Relaxed structures: Fm-3m Cu(111) on Pm-3m ScPd3(111)

16 cells of Cu(111) on 3 of ScPd3(111), with [1-10] along [1-21]; the film is strained by −3.8% and −3.8% in the plane and +2.3% along its normal. The learned potential PET-MAD placed the film on the substrate, for up to three pairs of terminations. DFT then relaxed up to 6 Å on each side of the interface, with the rest of the substrate held and the rest of the film rigid, and the same atoms of each slab alone.

The interface (Cu96Pd54Sc18), relaxed in r2SCAN+rVV10:
168
Lattice="0 9.714 0 -8.4126 -4.857 0 0 0 38.4" pbc="T T F"
Pd -7.034 -0.817 7.139
Pd -4.192 -0.818 7.137
Pd -1.425 -0.817 7.139
Pd -5.611 1.642 7.136
Pd -0.003 1.642 7.136
Pd -6.997 4.039 7.137
Pd -4.229 4.04 7.139
Pd -1.388 4.039 7.137
Pd -2.807 6.499 7.136
Sc -5.612 -3.234 7.212
Sc -2.808 1.623 7.212
Sc -0.003 6.481 7.212
Pd -7.014 -4.045 9.399
Pd -5.612 -1.614 9.399
Sc -2.81 -1.618 9.37
Pd -7.01 0.811 9.399
Pd -4.21 0.812 9.399
Pd -1.402 0.811 9.399
Sc -5.614 3.239 9.37
Pd -2.808 3.243 9.399
Sc -0.006 3.239 9.37
Pd -4.206 5.668 9.399
Pd -1.406 5.669 9.399
Pd -0.004 8.1 9.399
Pd -7.011 -2.429 11.676
Pd -4.206 -2.429 11.676
Sc -5.608 0 11.676
Pd -2.804 0 11.676
Sc 0 0 11.676
Pd -7.011 2.428 11.676
Pd -4.206 2.428 11.676
Pd -1.402 2.429 11.676
Pd -5.608 4.857 11.676
Sc -2.804 4.857 11.676
Pd 0 4.857 11.676
Pd -1.402 7.286 11.676
Sc -5.608 -3.238 13.966
Pd -7.011 -0.81 13.966
Pd -4.206 -0.81 13.966
Pd -1.402 -0.81 13.966
Pd -5.608 1.619 13.966
Sc -2.804 1.619 13.966
Pd 0 1.619 13.966
Pd -7.011 4.048 13.966
Pd -4.206 4.048 13.966
Pd -1.402 4.048 13.966
Pd -2.804 6.476 13.966
Sc 0 6.476 13.966
Sc -8.407 -1.624 16.249
Pd -5.598 -1.636 16.234
Pd -7.02 0.809 16.238
Pd -4.188 0.814 16.239
Pd -1.406 0.817 16.235
Pd -8.409 3.22 16.241
Sc -5.602 3.234 16.242
Pd -6.992 5.667 16.238
Sc -2.798 8.091 16.245
Pd -2.798 3.233 16.264
Pd -4.204 5.663 16.265
Pd -1.396 5.662 16.262
Sc -5.613 -0.001 18.341
Sc -0.004 0.003 18.346
Sc -2.808 4.859 18.412
Pd -6.996 -2.425 18.546
Pd -4.228 -2.422 18.566
Pd -2.79 0.005 18.551
Pd -7.009 2.421 18.55
Pd -4.206 2.408 18.562
Pd -1.416 2.416 18.571
Pd -5.632 4.868 18.567
Pd -0.001 4.871 18.57
Pd -1.39 7.285 18.567
Cu -4.983 -1.223 20.805
Cu -7.079 -0.01 20.809
Cu -4.99 1.222 20.799
Cu -0.778 1.215 20.806
Cu -2.869 2.438 20.804
Cu -4.97 3.642 20.766
Cu -0.784 3.651 20.776
Cu -7.07 4.85 20.807
Cu -4.973 6.066 20.801
Cu -0.786 6.063 20.806
Cu -2.868 7.272 20.773
Cu -0.786 8.504 20.802
Cu -7.101 -2.435 20.988
Cu -2.896 -0.009 20.989
Cu -7.09 2.435 20.99
Cu -2.883 4.853 21.04
Cu -4.279 -2.431 22.919
Cu -0.076 0.003 22.914
Cu -4.283 2.437 22.916
Cu -0.083 4.856 22.922
Cu -6.382 -3.647 22.974
Cu -6.382 -1.205 22.98
Cu -2.179 -1.221 22.98
Cu -4.299 0.002 22.978
Cu -6.382 1.205 22.974
Cu -2.179 1.221 22.969
Cu -0.088 2.431 22.984
Cu -6.382 3.65 22.983
Cu -2.172 3.63 23.002
Cu -4.303 4.857 22.996
Cu -2.174 6.088 22.999
Cu -0.088 7.287 22.97
Cu -7.81 -3.675 25.071
Cu -5.702 -2.457 25.072
Cu -7.81 -1.24 25.076
Cu -3.606 -1.246 25.072
Cu -5.707 -0.029 25.091
Cu -1.497 -0.028 25.07
Cu -7.812 1.184 25.066
Cu -3.605 1.188 25.07
Cu -5.704 2.397 25.075
Cu -1.5 2.396 25.091
Cu -7.811 3.616 25.071
Cu -3.604 3.612 25.08
Cu -5.71 4.83 25.092
Cu -1.498 4.829 25.081
Cu -3.604 6.044 25.079
Cu -1.497 7.26 25.091
Cu -7.124 -2.485 27.18
Cu -5.021 -1.27 27.18
Cu -7.124 -0.056 27.18
Cu -2.918 -0.056 27.18
Cu -5.021 1.158 27.18
Cu -0.815 1.158 27.18
Cu -7.124 2.373 27.18
Cu -2.918 2.373 27.18
Cu -5.021 3.587 27.18
Cu -0.815 3.587 27.18
Cu -7.124 4.801 27.18
Cu -2.918 4.801 27.18
Cu -5.021 6.015 27.18
Cu -0.815 6.015 27.18
Cu -2.918 7.23 27.18
Cu -0.815 8.444 27.18
Cu -6.428 -3.705 29.258
Cu -4.325 -2.491 29.258
Cu -6.428 -1.276 29.258
Cu -2.222 -1.276 29.258
Cu -4.325 -0.062 29.258
Cu -0.119 -0.062 29.258
Cu -6.428 1.152 29.258
Cu -2.222 1.152 29.258
Cu -4.325 2.366 29.258
Cu -0.119 2.366 29.258
Cu -6.428 3.581 29.258
Cu -2.222 3.581 29.258
Cu -4.325 4.795 29.258
Cu -0.119 4.795 29.258
Cu -2.222 6.009 29.258
Cu -0.119 7.223 29.258
Cu -7.83 -3.703 31.343
Cu -5.727 -2.489 31.343
Cu -7.83 -1.275 31.343
Cu -3.623 -1.275 31.343
Cu -5.727 -0.061 31.343
Cu -1.52 -0.061 31.343
Cu -7.83 1.154 31.343
Cu -3.623 1.154 31.343
Cu -5.727 2.368 31.343
Cu -1.52 2.368 31.343
Cu -7.83 3.582 31.343
Cu -3.623 3.582 31.343
Cu -5.727 4.796 31.343
Cu -1.52 4.796 31.343
Cu -3.623 6.011 31.343
Cu -1.52 7.225 31.343

The strained slab of Fm-3m Cu(111) alone (Cu96), relaxed in r2SCAN+rVV10:
96
Lattice="0 9.714 0 -8.4126 -4.857 0 0 0 24" pbc="T T F"
Cu -7.085 -2.4 6.752
Cu -4.982 -1.185 6.752
Cu -7.085 0.029 6.752
Cu -2.879 0.029 6.752
Cu -4.982 1.243 6.752
Cu -0.776 1.243 6.752
Cu -7.085 2.457 6.752
Cu -2.879 2.457 6.752
Cu -4.982 3.672 6.752
Cu -0.776 3.672 6.752
Cu -7.085 4.886 6.752
Cu -2.879 4.886 6.752
Cu -4.982 6.1 6.752
Cu -0.776 6.1 6.752
Cu -2.879 7.314 6.752
Cu -0.776 8.529 6.752
Cu -6.383 -3.61 8.844
Cu -4.279 -2.396 8.844
Cu -6.383 -1.181 8.844
Cu -2.176 -1.181 8.844
Cu -4.279 0.033 8.844
Cu -0.073 0.033 8.844
Cu -6.383 1.247 8.844
Cu -2.176 1.247 8.844
Cu -4.279 2.461 8.844
Cu -0.073 2.461 8.844
Cu -6.383 3.676 8.844
Cu -2.176 3.676 8.844
Cu -4.279 4.89 8.844
Cu -0.073 4.89 8.844
Cu -2.176 6.104 8.844
Cu -0.073 7.318 8.844
Cu -7.8 -3.634 10.943
Cu -5.697 -2.42 10.943
Cu -7.8 -1.206 10.943
Cu -3.593 -1.206 10.943
Cu -5.697 0.008 10.943
Cu -1.49 0.008 10.943
Cu -7.8 1.223 10.943
Cu -3.593 1.223 10.943
Cu -5.697 2.437 10.943
Cu -1.49 2.437 10.943
Cu -7.8 3.651 10.943
Cu -3.593 3.651 10.943
Cu -5.697 4.865 10.943
Cu -1.49 4.865 10.943
Cu -3.593 6.08 10.943
Cu -1.49 7.294 10.943
Cu -7.107 -2.434 13.037
Cu -5.004 -1.22 13.037
Cu -7.107 -0.006 13.037
Cu -2.901 -0.006 13.037
Cu -5.004 1.208 13.037
Cu -0.798 1.208 13.037
Cu -7.107 2.423 13.037
Cu -2.901 2.423 13.037
Cu -5.004 3.637 13.037
Cu -0.798 3.637 13.037
Cu -7.107 4.851 13.037
Cu -2.901 4.851 13.037
Cu -5.004 6.065 13.037
Cu -0.798 6.065 13.037
Cu -2.901 7.28 13.037
Cu -0.798 8.494 13.037
Cu -6.411 -3.655 15.116
Cu -4.308 -2.441 15.116
Cu -6.411 -1.226 15.116
Cu -2.205 -1.226 15.116
Cu -4.308 -0.012 15.116
Cu -0.102 -0.012 15.116
Cu -6.411 1.202 15.116
Cu -2.205 1.202 15.116
Cu -4.308 2.416 15.116
Cu -0.102 2.417 15.116
Cu -6.411 3.631 15.116
Cu -2.205 3.631 15.116
Cu -4.308 4.845 15.116
Cu -0.102 4.845 15.116
Cu -2.205 6.059 15.116
Cu -0.102 7.274 15.116
Cu -7.813 -3.653 17.201
Cu -5.71 -2.439 17.201
Cu -7.813 -1.225 17.201
Cu -3.607 -1.225 17.201
Cu -5.71 -0.011 17.201
Cu -1.503 -0.011 17.201
Cu -7.813 1.204 17.201
Cu -3.607 1.204 17.201
Cu -5.71 2.418 17.201
Cu -1.503 2.418 17.201
Cu -7.813 3.632 17.201
Cu -3.607 3.632 17.201
Cu -5.71 4.846 17.201
Cu -1.503 4.846 17.201
Cu -3.607 6.061 17.201
Cu -1.503 7.275 17.201
